Relaxed structures: Pmn21 Cu2MgSiSe4(110) on Pnma CaH2(100)

1 cell of Cu2MgSiSe4(110) on 3 of CaH2(100), with [001] along [001]; the film is strained by +4.1% and +2.1% in the plane and −2.6% along its normal. The learned potential PET-MAD placed the film on the substrate, for up to three pairs of terminations. DFT then relaxed up to 6 Å on each side of the interface, with the rest of the substrate held and the rest of the film rigid, and the same atoms of each slab alone.

The interface (42 Ca, 20 Cu, 84 H, 10 Mg, 40 Se and 10 Si atoms), relaxed in r2SCAN+rVV10:
206
Lattice="0 6.7632 0 -10.6285 0 0 0 0 60.48" pbc="T T F"
H -7.969 5.528 7.818
H -4.426 5.528 7.818
H -0.883 5.528 7.818
H -7.971 2.774 8.053
H -4.429 2.774 8.053
H -0.886 2.774 8.053
Ca -9.741 4.23 8.659
Ca -6.199 4.23 8.659
Ca -2.656 4.23 8.659
Ca -7.971 0.72 8.996
Ca -4.428 0.72 8.996
Ca -0.886 0.72 8.996
H -9.743 6.343 9.547
H -6.2 6.343 9.547
H -2.657 6.343 9.547
H -9.741 2.196 10.145
H -6.198 2.196 10.145
H -2.655 2.196 10.145
H -7.973 4.599 10.492
H -4.43 4.599 10.492
H -0.887 4.599 10.492
H -7.972 0.487 11.225
H -4.43 0.487 11.225
H -0.887 0.487 11.225
Ca -7.972 2.64 11.838
Ca -4.429 2.64 11.838
Ca -0.886 2.64 11.838
Ca -9.745 5.99 11.752
Ca -6.202 5.99 11.752
Ca -2.659 5.99 11.752
H -9.743 3.857 12.445
H -6.2 3.857 12.445
H -2.657 3.857 12.445
H -9.743 1.189 13.104
H -6.2 1.189 13.104
H -2.657 1.189 13.104
H -7.971 5.575 13.421
H -4.428 5.575 13.421
H -0.886 5.575 13.421
H -7.971 2.894 14.108
H -4.428 2.894 14.108
H -0.886 2.894 14.108
Ca -9.743 4.141 14.672
Ca -6.2 4.141 14.672
Ca -2.657 4.141 14.672
Ca -7.971 0.759 14.795
Ca -4.428 0.759 14.795
Ca -0.886 0.759 14.795
H -9.743 6.276 15.36
H -6.2 6.276 15.36
H -2.657 6.276 15.36
H -9.743 2.193 16.046
H -6.2 2.193 16.046
H -2.657 2.193 16.046
H -7.971 4.57 16.363
H -4.428 4.57 16.363
H -0.886 4.57 16.363
H -7.971 0.487 17.05
H -4.428 0.487 17.05
H -0.886 0.487 17.05
Ca -9.743 6.004 17.614
Ca -6.2 6.004 17.614
Ca -2.657 6.004 17.614
Ca -7.971 2.622 17.737
Ca -4.428 2.622 17.737
Ca -0.886 2.622 17.737
H -9.743 3.869 18.302
H -6.2 3.869 18.302
H -2.657 3.869 18.302
H -9.743 1.189 18.989
H -6.2 1.189 18.989
H -2.657 1.189 18.989
H -7.971 5.575 19.306
H -4.428 5.575 19.306
H -0.886 5.575 19.306
H -7.971 2.894 19.992
H -4.428 2.894 19.992
H -0.886 2.894 19.992
Ca -9.743 4.141 20.557
Ca -6.2 4.141 20.557
Ca -2.657 4.141 20.557
Ca -7.971 0.759 20.68
Ca -4.428 0.759 20.68
Ca -0.886 0.759 20.68
H -9.743 6.276 21.244
H -6.2 6.276 21.244
H -2.657 6.276 21.244
H -9.743 2.193 21.931
H -6.2 2.193 21.931
H -2.657 2.193 21.931
H -7.971 4.57 22.248
H -4.428 4.57 22.248
H -0.886 4.57 22.248
H -7.923 0.518 22.909
H -4.455 0.47 22.887
H -0.864 0.461 23.189
Ca -0.896 2.719 23.493
Ca -6.175 5.992 23.529
Ca -2.744 5.965 23.471
Ca -4.476 2.547 23.639
Ca -9.598 6.023 23.563
Ca -7.962 2.66 23.666
H -2.74 3.81 24.09
H -6.167 3.838 24.234
H -9.769 3.922 24.201
H -2.76 1.202 24.747
H -9.637 1.388 24.726
H -6.25 1.216 24.883
H -7.795 5.536 25.061
H -1.323 5.396 25.221
H -4.384 5.588 25.18
H -0.93 2.906 25.681
Ca -0.833 0.68 25.92
H -4.487 2.823 25.921
H -8.062 2.978 26.001
H -9.75 6.149 26.11
Ca -2.73 3.954 26.304
Ca -9.89 4.03 26.443
Ca -6.177 4.102 26.522
Ca -8.034 0.746 26.597
Ca -4.63 0.766 26.851
H -6.378 6.203 27.118
H -2.267 1.604 27.182
H -10.289 1.786 27.486
H -4.145 5.325 27.535
H -6.423 2.015 27.569
Se -1.2 5.662 28.6
Mg -1.228 1.637 28.77
Cu -3.596 5.129 29.002
Se -3.671 2.663 29.214
Se -8.284 5.912 29.697
Cu -8.234 1.426 30.282
Si -10.35 5.122 30.294
Se -10.214 2.802 30.41
Se -4.582 6.224 30.909
Si -4.464 1.792 31.123
Se -6.581 2.676 31.425
Cu -6.723 5.165 31.427
Cu -0.703 1.666 32.245
Se -0.521 5.996 32.271
Mg -3 5.119 32.64
Se -2.961 2.47 32.721
Se -7.45 5.855 33.65
Mg -7.469 1.728 33.697
Se -9.916 2.613 34.02
Cu -9.727 5.054 34.065
Cu -3.784 1.7 34.821
Se -3.857 6.022 34.962
Si -5.982 5.154 35.299
Se -5.875 2.829 35.39
Si -10.627 1.765 36.039
Se -0.127 6.2 35.963
Se -2.122 2.628 36.372
Cu -2.225 5.076 36.531
Cu -6.906 1.705 37.286
Se -6.679 6.009 37.321
Se -9.173 2.486 37.668
Mg -9.132 5.133 37.663
Mg -2.975 1.745 38.678
Se -2.976 5.869 38.695
Se -5.432 2.613 39.028
Cu -5.243 5.054 39.073
Cu -9.928 1.7 39.829
Se -10.002 6.022 39.97
Si -1.498 5.154 40.307
Se -1.39 2.829 40.398
Si -6.143 1.765 41.047
Se -6.271 6.2 40.971
Se -8.266 2.628 41.38
Cu -8.369 5.076 41.539
Cu -2.422 1.705 42.295
Se -2.195 6.009 42.329
Se -4.688 2.486 42.676
Mg -4.648 5.133 42.671
Mg -9.12 1.745 43.686
Se -9.12 5.869 43.704
Se -0.947 2.613 44.036
Cu -0.759 5.054 44.081
Cu -5.444 1.7 44.837
Se -5.517 6.022 44.978
Si -7.642 5.154 45.315
Se -7.535 2.829 45.406
Se -1.787 6.2 45.98
Si -1.658 1.765 46.055
Se -3.782 2.628 46.388
Cu -3.885 5.076 46.547
Cu -8.566 1.705 47.303
Se -8.339 6.009 47.337
Se -0.204 2.486 47.685
Mg -0.164 5.133 47.68
Mg -4.626 1.725 48.706
Se -4.679 5.827 48.703
Se -7.09 2.597 49.06
Cu -6.984 5.066 49.173
Cu -0.854 1.772 49.874
Se -1.063 6.067 49.938
Si -3.149 5.161 50.32
Se -3.012 2.824 50.45
Cu -9.966 4.769 50.884
Si -7.888 1.774 51.092
Se -8.047 6.185 51.096
Se -9.963 2.548 51.55
Cu -4.492 1.506 51.781
Mg -6.049 4.76 51.789
Se -3.885 6.025 52.293
Se -6.448 2.421 52.743

The strained slab of Pmn21 Cu2MgSiSe4(110) alone (20 Cu, 10 Mg, 40 Se and 10 Si atoms), relaxed in r2SCAN+rVV10:
80
Lattice="0 6.7632 0 -10.6285 0 0 0 0 38.4" pbc="T T F"
Se -1.215 5.835 7.123
Se -3.789 2.678 7.58
Mg -1.642 1.398 8.091
Cu -3.192 4.937 8.082
Se -8.349 5.966 8.351
Se -10.283 2.839 8.781
Si -10.428 5.196 8.801
Cu -8.372 1.434 8.999
Se -4.67 6.237 9.415
Si -4.529 1.817 9.555
Se -6.621 2.712 9.938
Cu -6.819 5.169 10.006
Cu -0.665 1.702 10.707
Se -0.591 6.008 10.83
Se -3 2.464 11.175
Mg -3.067 5.131 11.165
Mg -7.487 1.756 12.206
Se -7.484 5.888 12.203
Se -9.941 2.643 12.535
Cu -9.752 5.084 12.58
Cu -3.808 1.73 13.336
Se -3.882 6.052 13.477
Si -6.007 5.184 13.814
Se -5.9 2.858 13.905
Se -0.152 6.23 14.479
Si -0.024 1.795 14.554
Se -2.147 2.658 14.887
Cu -2.25 5.106 15.046
Cu -6.931 1.735 15.802
Se -6.704 6.039 15.836
Se -9.198 2.515 16.183
Mg -9.157 5.163 16.178
Mg -3 1.775 17.193
Se -3.001 5.898 17.211
Se -5.457 2.643 17.543
Cu -5.268 5.084 17.588
Cu -9.953 1.73 18.344
Se -10.027 6.052 18.485
Si -1.523 5.184 18.822
Se -1.415 2.858 18.913
Se -6.296 6.23 19.487
Si -6.168 1.795 19.562
Se -8.291 2.658 19.895
Cu -8.394 5.106 20.054
Cu -2.447 1.735 20.81
Se -2.22 6.039 20.844
Se -4.713 2.515 21.192
Mg -4.673 5.163 21.187
Mg -9.145 1.775 22.202
Se -9.145 5.898 22.219
Se -0.972 2.643 22.551
Cu -0.784 5.084 22.596
Cu -5.468 1.73 23.352
Se -5.542 6.052 23.494
Si -7.667 5.184 23.831
Se -7.56 2.858 23.921
Se -1.812 6.23 24.495
Si -1.683 1.795 24.57
Se -3.807 2.658 24.904
Cu -3.91 5.106 25.062
Cu -8.591 1.735 25.818
Se -8.364 6.039 25.852
Se -0.229 2.515 26.2
Mg -0.189 5.163 26.195
Mg -4.651 1.755 27.222
Se -4.704 5.856 27.218
Se -7.115 2.627 27.575
Cu -7.009 5.096 27.688
Cu -0.879 1.802 28.389
Se -1.088 6.097 28.453
Si -3.174 5.191 28.836
Se -3.037 2.854 28.965
Cu -9.991 4.798 29.4
Si -7.913 1.804 29.608
Se -8.072 6.215 29.611
Se -9.988 2.577 30.065
Cu -4.516 1.536 30.297
Mg -6.074 4.79 30.305
Se -3.91 6.055 30.808
Se -6.473 2.451 31.258
